Relaxed structures: amorphous Ge30P10Te43Se17

A learned potential made each cell by melting and quenching, and DFT then relaxed it at 0 K.

A cell of the glass, with its volume free (30 Ge, 10 P, 17 Se and 43 Te atoms), relaxed in r2SCAN+rVV10:
100
Lattice="14.6359 0 0 0 14.6359 0 0 0 14.6359" pbc="T T T"
Te 3.065 3.15 0.242
P 11.228 10.754 0.343
Te 0.254 6.252 0.408
Se 2.146 12.626 0.692
Te 10.509 6.702 0.79
Te 11.518 4.172 1.343
Ge 3.478 10.769 1.312
Te 4.304 7.07 1.501
Te 8.556 1.011 1.615
Te 13.227 1.06 1.723
Ge 5.143 3.577 2.033
Te 2.084 8.628 2.03
Te 7.78 9.871 2.021
P 9.971 11.208 2.124
Ge 6.653 12.494 2.572
Te 5.757 0.976 2.694
Ge 9.559 3.107 2.813
Te 7.718 4.927 3.086
Te 13.497 9.295 3.232
Te 2.757 0.355 3.351
Se 4.532 11.384 3.386
Te 12.004 13.835 3.451
Ge 9.257 13.721 3.649
Te 13.881 3.729 3.902
Ge 11.125 10.12 3.886
Se 3.931 4.296 4.113
Ge 7.992 9.261 4.644
Se 10.065 8.132 4.667
P 10.49 2.336 4.805
Ge 2.976 2.36 4.963
Te 1.805 6.895 5.033
Ge 4.163 13.535 5.215
Ge 12.519 5.83 5.25
Te 14.568 12.703 5.414
Te 6.393 7.339 5.523
Ge 14.397 10.101 5.582
Te 8.806 0.814 5.697
P 0.832 3.132 5.694
Ge 8.089 5.141 5.654
Te 10.827 11.902 5.724
Ge 10.473 4.358 5.984
Se 2.004 9.314 5.971
Te 7.804 11.271 6.351
Se 6.483 3.777 6.823
Te 2.271 12.43 6.84
Ge 1.029 5.199 6.924
Te 4.14 1.274 7.061
Se 0.043 1.583 7.121
Se 13.361 5.357 7.55
Te 5.227 10.412 7.47
Te 12.901 9.382 7.609
Ge 6.614 8.339 8.02
Te 10.355 3.312 8.378
Ge 2.009 1.86 8.528
Ge 0.109 7.679 8.49
Ge 7.768 2.971 8.671
Se 7.266 0.577 8.819
Se 8.848 8.569 8.818
Se 11.2 13.885 8.839
Te 2.271 4.436 9.102
Ge 10.863 11.26 9.238
Se 5.87 6.673 9.516
Se 4.029 13.347 9.626
Te 2.248 9.505 9.84
Te 0.078 12.878 9.985
Ge 9.118 14.165 9.984
Te 8.209 11.762 10.123
Ge 2.09 14.604 10.204
Te 13.382 2.223 10.497
Ge 8.079 6.972 10.489
P 6.885 3.956 10.659
Te 13.62 6.971 10.825
Te 4.583 2.953 10.922
Ge 6.042 13.706 11.028
Te 10.057 5.194 11.099
Ge 12.558 14.363 11.124
P 12.183 11.191 11.309
Ge 1.521 11.273 11.646
Ge 1.11 8.075 11.779
Te 11.021 9.021 11.952
Te 3.215 6.569 12.115
Te 9.623 0.725 12.266
Ge 7.723 2.531 12.324
P 10.674 12.381 12.404
Se 2.177 0.431 12.549
Te 12.153 3.278 12.77
Se 7.621 7.678 12.768
Te 5.522 1.162 12.94
P 5.166 12.072 12.893
Ge 2.907 12.812 13.075
Se 0.467 9.859 13.248
Ge 9.055 5.876 13.428
P 9.627 10.621 13.375
Te 4.791 9.805 13.865
Te 0.056 3.608 14.035
Se 7.811 3.97 14.237
Te 13.493 13.895 14.207
Ge 2.739 5.672 14.492
P 11.22 12.933 14.478
Te 6.771 13.104 14.471

A cell of the glass, with its volume free (30 Ge, 10 P, 17 Se and 43 Te atoms), relaxed in r2SCAN+rVV10:
100
Lattice="14.6195 0 0 0 14.6195 0 0 0 14.6195" pbc="T T T"
P 0.752 5.372 0.142
Ge 0.894 14.203 0.1
P 2.667 6.514 0.253
Te 8.946 13.193 0.34
Ge 2.972 2.435 0.373
Te 9.162 2.853 0.441
Ge 0.129 9.02 0.431
Ge 4.05 13.417 0.72
Te 13.04 13.779 0.686
Te 13.914 6.829 1.583
Te 5.384 11.325 1.598
P 1.248 3.897 1.719
Se 5.16 4.848 1.785
Se 11.477 8.993 1.95
Te 2.333 0.062 2.289
Te 13.791 2.602 2.274
Te 0.631 10.785 2.271
Te 6.102 1.273 2.528
Te 9.242 5.697 2.521
Ge 3.344 6.246 2.488
Ge 8.37 14.59 2.473
Ge 9.843 10.955 2.834
Te 10.669 1.167 2.935
Ge 6.696 6.814 2.962
Ge 13.083 9.991 3.468
P 1.65 5 3.604
Te 4.009 8.524 3.574
Ge 6.577 11.203 3.978
Ge 10.228 3.491 4.065
Te 8.175 9.197 4.333
Te 11.761 11.933 4.425
Se 2.822 3.269 4.526
Te 12.819 3.992 4.512
Te 8.431 12.991 4.512
P 3.705 12.752 4.563
Se 13.299 7.972 4.774
P 1.556 12.158 5.041
Se 6.14 5.636 5.118
Te 14.359 0.585 5.541
P 3.352 0.01 5.752
Ge 4.662 7.308 5.835
Se 4.987 11.352 5.773
Te 8.283 3.53 5.967
Te 1.454 10.021 6.331
Se 2.464 6.549 6.424
P 1.458 13.757 6.567
Ge 2.515 4.201 6.727
Ge 6.875 0.007 6.762
Ge 12.409 8.259 6.959
Te 11.132 6.005 7.12
Se 0.267 4.223 7.479
P 4.491 14.374 7.586
Ge 14.254 1.937 7.768
Te 5.635 8.71 7.825
Te 10.905 10.225 7.75
Se 8.087 1.878 7.89
Te 11.338 14.033 7.934
Te 11.669 2.139 8.167
Se 4.241 3.596 8.231
Te 7.756 12.772 8.53
Te 14.36 7.692 8.733
Te 3.565 12.37 8.82
Ge 7.826 7.138 8.871
Ge 0.917 10.07 8.925
Ge 3.586 1.412 8.968
Ge 3.66 7.744 9.509
Te 1.145 0.94 9.685
Te 10.721 6.169 9.87
Te 14.071 11.828 10.044
Se 8.198 9.162 10.25
Ge 12.01 10.15 10.161
Ge 5.749 12.901 10.165
Se 6.377 5.88 10.514
Se 2.723 9.847 10.456
Ge 10.922 13.954 10.517
Te 5.21 0.794 10.972
Ge 12.698 7.765 10.959
Te 13.838 4.061 11.16
Te 8.895 0.817 11.273
Se 12.999 0.135 11.417
Te 1.621 5.407 11.428
P 4.997 7.372 11.459
Te 10.36 11.645 11.582
Ge 6.594 9.053 11.958
Te 5.878 11.569 12.428
Te 3.699 3.83 12.496
Te 7.756 4.397 13.153
Se 13.501 9.999 13.321
Te 12.281 3.66 13.405
Te 11.124 6.951 13.364
Ge 12.266 0.955 13.523
Se 1.155 1.6 13.518
Te 2.413 12.428 13.539
Ge 9.821 0.723 13.666
Ge 4.955 5.851 13.91
Se 2.287 8.54 14.065
Ge 11.164 9.655 14.095
Te 5.631 0.749 14.466
Ge 8.835 6.412 14.475
Te 7.364 8.606 14.544

A cell of the glass, with its volume free (30 Ge, 10 P, 17 Se and 43 Te atoms), relaxed in r2SCAN+rVV10:
100
Lattice="14.5458 0 0 0 14.5458 0 0 0 14.5458" pbc="T T T"
Te 0.902 12.084 0.132
Te 8.839 6.575 0.178
Te 3.53 0.795 0.408
Te 10.055 10.161 0.481
Se 11.673 4.134 0.797
Te 4.083 4.934 1.323
Se 14.044 1.043 1.543
Te 8.692 12.631 1.461
Ge 10.17 2.484 1.627
Te 7.186 0.645 1.938
Te 1.479 4.33 1.948
Ge 4.048 10.641 1.859
Ge 1.695 1.727 1.994
Te 13.056 7.488 1.996
Te 6.243 9.191 2.121
Te 7.886 3.519 2.294
Te 2.033 9.047 2.29
Te 9.111 6.227 2.929
Ge 11.823 5.32 3.03
Ge 10.627 9.146 3.054
Se 10.946 0.946 3.298
Te 12.278 11.255 3.362
Se 4.199 12.347 3.585
P 1.99 13.116 3.621
P 2.198 0.773 4.081
Te 5.001 1.061 4.409
Ge 9.959 12.549 4.389
Te 8.343 10.315 4.466
Te 7.761 0.405 4.719
Se 13.474 3.332 4.661
Ge 2.424 8.759 4.823
Te 1.343 6.403 5.087
Ge 11.318 2.36 5.199
Ge 0.34 1.455 5.444
Te 5.391 4.38 5.406
Te 11.824 7.697 5.36
Te 13.476 13.726 5.517
Se 4.686 8.818 5.602
Te 9.593 4.298 5.9
Ge 12.562 10.239 5.945
Se 1.019 10.311 5.999
Ge 1.564 12.738 5.995
Ge 5.134 6.694 6.628
Te 9.962 10.958 6.729
Ge 4.804 0.764 7.004
Te 1.508 3.205 7.007
Te 13.94 6.68 7.032
Ge 7.231 3.559 7.196
Se 11.092 1.317 7.337
Se 7.155 1.098 7.535
Se 7.327 7.215 7.529
Te 4.159 12.819 7.635
Te 6.732 11.737 7.672
Ge 12.438 13.788 8.076
Ge 11.562 4.114 8.207
Se 3.625 6.193 8.383
Ge 1.092 8.571 8.475
Te 3.355 2.12 8.697
Se 0.102 0.083 8.894
Te 10.709 6.831 8.939
Te 13.601 10.298 9.117
P 6.867 7.792 9.666
Te 6.833 3.574 9.899
Ge 4.487 7.659 10.022
Te 3.313 9.963 10.115
Se 10.117 10.241 10.065
Ge 7.013 12.639 10.093
Se 9.079 13.761 10.342
Te 10.245 3.27 10.506
Te 0.588 6.858 10.642
Ge 12.057 8.668 10.57
Te 4.899 14.088 10.711
Ge 13.976 1.308 10.757
Te 13.103 3.822 10.794
Ge 7.507 5.902 10.935
Ge 10.024 5.899 11.341
P 11.923 0.403 11.39
Ge 8.431 8.99 11.356
Ge 1.615 8.894 11.904
Te 2.326 3.703 12.035
P 3.927 6.369 11.976
Ge 9.869 12.068 11.966
P 12.23 12.849 12.005
Te 6.748 10.916 12.059
Te 14.491 11.008 12.204
Se 1.16 1.28 12.42
Se 6.074 6.202 12.902
Te 6.361 0.122 13.043
Te 6.53 2.897 13.127
Ge 10.998 7.778 13.062
P 11.968 1.017 13.521
Se 3.164 7.875 13.477
Te 13.388 6.922 13.846
Ge 4.046 3.145 13.972
P 9.805 13.697 14.049
P 9.845 1.364 14.104
Te 3.577 11.752 14.086
Ge 13.799 2.673 14.249
P 12.027 13.424 14.184
Ge 7.654 9.015 14.345

A cell of the glass, with its volume free (30 Ge, 10 P, 17 Se and 43 Te atoms), relaxed in r2SCAN+rVV10:
100
Lattice="14.5612 0 0 0 14.5612 0 0 0 14.5612" pbc="T T T"
Ge 8.321 4.892 0.069
Se 9.226 13.06 0.245
P 8.371 9.243 0.634
P 6.089 11.645 0.613
Se 12.546 1.036 0.708
P 3.931 12.15 0.789
Ge 11.716 9.285 1.307
P 9.881 7.885 1.433
Ge 10.608 2.22 1.489
Te 3.782 4.474 1.525
Te 1.759 0.186 2.224
Se 11.213 4.431 2.241
Te 13.653 7.776 2.18
Se 7.878 4.968 2.442
Te 5.323 8.335 2.396
Ge 2.683 8.862 2.372
Se 0.202 11.344 2.37
P 7.032 12.352 2.526
Ge 13.828 1.096 2.74
Ge 8.51 10.462 2.663
Ge 5.664 5.753 2.803
P 3.635 11.279 2.826
Te 11.006 11.364 2.763
Se 0.073 3.383 2.887
Se 9.236 1.148 3.02
Te 2.075 5.978 3.148
Ge 3.196 2.124 3.699
Ge 1.785 12.552 3.687
Se 5.391 0.752 3.895
Ge 14.362 9.598 3.966
P 5.489 11.683 3.968
Te 12.863 14.054 4.466
Ge 10.998 4.4 4.62
Te 8.209 8.966 4.764
Se 1.912 9.009 4.956
P 4.741 13.532 5.038
Ge 10.508 0.665 5.114
Te 11.477 6.898 5.246
Ge 5.596 9.461 5.232
Te 8.94 12.861 5.233
Ge 14.479 3.58 5.257
Te 5.423 4.934 5.274
Ge 2.72 5.305 5.804
Te 12.609 10.324 5.804
Se 12.304 2.851 5.908
Te 8.829 3.991 6.014
Te 0.108 6 6.177
Te 1.292 12.827 6.179
Te 2.019 2.371 6.276
P 5.889 13.459 6.931
P 7.906 14.337 6.919
Ge 9.882 6.105 7.209
Ge 2.052 10.404 7.218
Te 4.2 6.846 7.469
Te 9.612 10.652 7.685
Te 5.625 11.166 7.654
Te 14.094 9.611 8.017
Te 11.476 13.892 8.238
Te 8.169 7.807 8.257
Ge 8.976 13.042 8.627
Te 4.716 14.491 8.959
Te 5.203 2.692 9.185
Te 11.356 5.195 9.229
Te 13.498 2.573 9.579
Te 7.166 5.546 9.648
Te 0.431 0.207 9.725
Se 9.14 2.174 9.701
Te 2.759 3.862 9.73
Te 3.376 8.435 9.717
Ge 11.283 1.233 10.039
Se 0.105 5.953 10.157
Te 10.901 10.281 10.159
Te 2.528 12.138 10.292
Ge 12.847 12.845 10.587
Se 8.012 13.066 10.799
Ge 9.408 4.326 10.938
Te 6.449 9.555 11.033
Ge 12.559 7.031 11.057
Ge 1.559 7.402 11.277
Ge 8.71 10.867 11.472
Ge 7.279 7.193 11.765
Se 0.093 9.194 12.013
Se 11.571 14.469 11.967
Te 3.75 14.441 12.123
Se 9.567 7.679 12.151
Ge 1.15 0.327 12.279
Ge 2.748 3.737 12.374
Ge 1.513 11.092 12.406
Te 4.735 2.339 13.328
Te 0.592 2.613 13.367
Te 12.448 5.521 13.397
Te 2.484 6.189 13.424
Te 14.506 12.893 13.509
Te 6.094 5.827 13.624
Se 11.832 10.262 13.665
Ge 9.505 10.851 13.822
Te 9.119 2.488 13.914
Te 6.891 13.655 13.892
Te 3.391 10.106 13.969
Ge 10.17 6.472 14.128

A cell of the glass, with its volume free (30 Ge, 10 P, 17 Se and 43 Te atoms), relaxed in r2SCAN+rVV10:
100
Lattice="14.6007 0 0 0 14.6007 0 0 0 14.6007" pbc="T T T"
Se 8.757 13.088 0.095
Ge 12.598 2.791 0.162
Ge 3.944 0.734 0.431
Te 7.037 6.074 0.446
Ge 9.624 10.903 0.422
P 1.295 3.852 0.728
P 12.177 8.736 0.793
Te 5.272 9.573 0.78
Te 5.118 12.33 0.798
P 11.829 10.894 1.143
Te 1.571 14.432 1.152
Ge 9.017 7.611 1.284
Te 1.074 10.396 1.708
P 6.845 1.342 1.816
Se 8.335 9.738 2.133
Ge 0.781 2.059 2.213
P 13.054 2.361 2.443
Te 8.923 2.699 2.358
Te 11.978 0.065 2.589
Se 10.299 6.506 2.972
Te 4.938 2.296 3.198
Te 3.31 5.659 3.385
Ge 5.023 12.9 3.354
P 6.938 14.457 3.444
Te 0.662 6.337 3.546
Ge 11.548 11.193 3.6
Te 8.957 12.831 3.59
Se 6.55 6.551 3.741
Te 13.759 12.795 3.66
Ge 6.896 3.974 4.349
Te 12.716 8.911 4.399
Te 2.754 13.465 4.547
Se 5.633 10.991 4.649
Te 1.478 2.21 4.73
Ge 8.671 6.899 4.703
Se 2.243 9.348 5.097
P 7.482 0.947 5.265
Te 11.142 1.092 5.378
Ge 0.53 4.542 5.425
Te 12.58 4.628 5.821
Se 8.831 8.987 5.774
Ge 3.506 11.29 5.752
P 9.201 14.102 5.757
Ge 0.018 9.655 6.03
Se 9.143 4.954 6.077
Ge 3.822 6.198 6.072
Se 5.366 4.092 6.473
Te 5.618 0.295 6.884
Ge 11.085 8.694 6.972
Se 1.946 5.039 7.24
Te 11.252 11.471 7.236
Se 14.118 7.81 7.445
Te 0.268 13.906 7.446
Ge 7.262 5.099 7.538
Ge 13.82 11.511 7.509
Te 7.593 11.287 7.662
Te 10.149 1.983 7.957
Ge 12.194 3.642 8.202
Ge 3.387 8.676 8.431
Te 3.651 11.343 8.357
Te 6.658 7.362 8.621
Te 7.273 13.855 8.755
Se 14.101 2.558 9.092
Ge 0.945 8.559 9.181
Ge 12.94 0.41 9.538
Te 7.693 3.605 9.647
Se 11.497 5.427 9.61
Ge 1.556 13.127 9.703
Te 3.232 0.71 9.862
Te 10.075 8.609 9.995
Ge 8.555 10.73 9.991
Te 14.246 10.756 10.045
Te 3.872 4.684 10.65
Ge 6.259 5.644 10.599
Te 10.116 12.776 10.648
Se 0.615 6.839 10.776
Se 4.121 8.746 10.819
Te 10.694 1.734 11.15
Ge 10.014 4.456 11.316
Ge 2.849 6.881 11.594
Ge 11.533 10.306 11.72
Se 6.814 11.165 11.668
Te 14.593 14.463 11.757
Te 4.284 14.26 12.235
Te 6.831 0.734 12.268
Te 7.361 7.123 12.429
Ge 8.122 13.018 12.379
Te 2.199 10.874 12.475
P 9.57 9.639 13.116
Te 13.499 8.72 13.243
Te 12.927 12.908 13.502
Se 0.074 2.959 13.585
Te 10.723 1.183 13.892
Ge 0.075 11.006 13.984
P 10.503 7.979 14.113
Te 2.767 6.845 14.181
Ge 8.922 3.573 14.348
Te 11.307 4.975 14.328
Te 3.5 3.288 14.353
Ge 2.839 9.421 14.591

A cell of the glass, with its volume free (30 Ge, 10 P, 17 Se and 43 Te atoms), relaxed in r2SCAN+rVV10:
100
Lattice="14.6068 0 0 0 14.6068 0 0 0 14.6068" pbc="T T T"
Te 4.06 4.145 0.066
Te 8.789 9.64 0.13
Ge 14.208 6.897 0.232
Te 12.734 10.807 0.263
Te 7.919 14.493 0.272
Ge 7.028 7.161 1.146
Te 0.637 9.873 1.119
Se 4.627 8.038 1.214
P 2.754 13.023 1.341
Te 0.044 0.154 1.417
Te 6.828 2.537 1.634
Te 11.637 7.108 1.733
Ge 10.857 9.603 1.698
P 2.496 0.593 1.902
Se 4.875 12.225 1.874
Te 11.267 13.849 1.965
Ge 4.165 4.982 2.525
Te 10.921 3.359 2.625
Ge 8.786 13.951 2.78
Se 0.404 6.157 2.994
P 14.503 12.75 3.003
Te 6.716 5.168 3.056
P 8.151 11.576 3.187
Ge 8.695 1.841 3.287
Ge 0.36 8.55 3.367
P 2.032 12.45 3.401
Se 10.131 10.676 3.802
Ge 2.643 6.451 3.875
P 2.686 14.532 3.978
Ge 11.68 5.758 4.18
Se 14.546 2.895 4.326
Te 3.692 3.059 4.347
Se 2.526 8.79 4.332
Ge 11.894 14.526 4.373
Ge 12.257 2.316 4.613
Te 6.045 9.24 4.597
Se 13.202 9.422 4.647
Se 9.488 6.58 4.815
P 13.973 13.65 4.975
Ge 0.899 0.869 5.183
P 7.272 11.368 5.234
Te 5.5 13.145 5.206
Se 7.824 2.366 5.4
Se 10.19 13.774 5.851
Te 3.081 5.154 6.107
Te 1.742 11.567 6.637
Ge 9.486 1.297 6.735
Te 11.508 2.897 7.018
Te 6.42 5.645 6.999
Ge 6.548 8.264 6.987
Ge 13.437 8.872 7.01
Ge 10.001 6.863 7.106
Ge 13.781 12.446 7.195
Te 8.962 9.273 7.446
Te 2.012 1.291 7.569
Te 12.541 6.523 7.645
Se 11.902 10.506 7.655
Ge 5.531 13.587 7.826
Ge 1.045 9.547 8.028
Te 5.774 1.649 8.073
Te 2.78 7.651 8.592
P 0.377 14.312 8.566
Te 8.561 5.373 8.726
Ge 8.222 0.792 8.786
Te 5.005 9.215 8.911
Te 7.816 12.837 8.939
P 13.531 0.952 9.606
Te 11.976 13.575 9.754
Te 4.095 4.453 9.982
Te 4.089 12.971 9.987
Se 0.422 10.593 10.096
Ge 1.45 12.766 10.064
Ge 3.974 1.69 10.238
Se 0.053 4.693 10.159
Se 9.36 1.86 10.507
Te 9.161 8.389 10.642
Te 10.8 10.558 11.024
Se 11.03 4.798 11.05
Ge 2.027 4.593 11.499
Ge 10.326 14.475 11.667
Ge 14.199 0.899 11.871
Ge 13.174 5.2 11.954
Te 5.881 1.369 12.14
Se 5.688 7.039 12.175
Ge 10.422 6.772 12.372
Te 12.923 7.789 12.397
Te 0.575 13.165 12.502
Te 3.645 10.441 12.603
Te 1.71 2.259 12.741
Te 1.778 6.957 12.742
Te 6.367 11.003 12.665
Te 8.07 4.096 12.89
Te 11.988 1.329 13.178
Te 9.588 11.957 13.201
Te 3.962 14.364 13.331
Ge 4.061 8.053 13.523
Ge 6.232 5.569 13.984
Te 13.619 4.273 14.347
Se 9.627 5.581 14.356
Ge 5.847 12.925 14.405
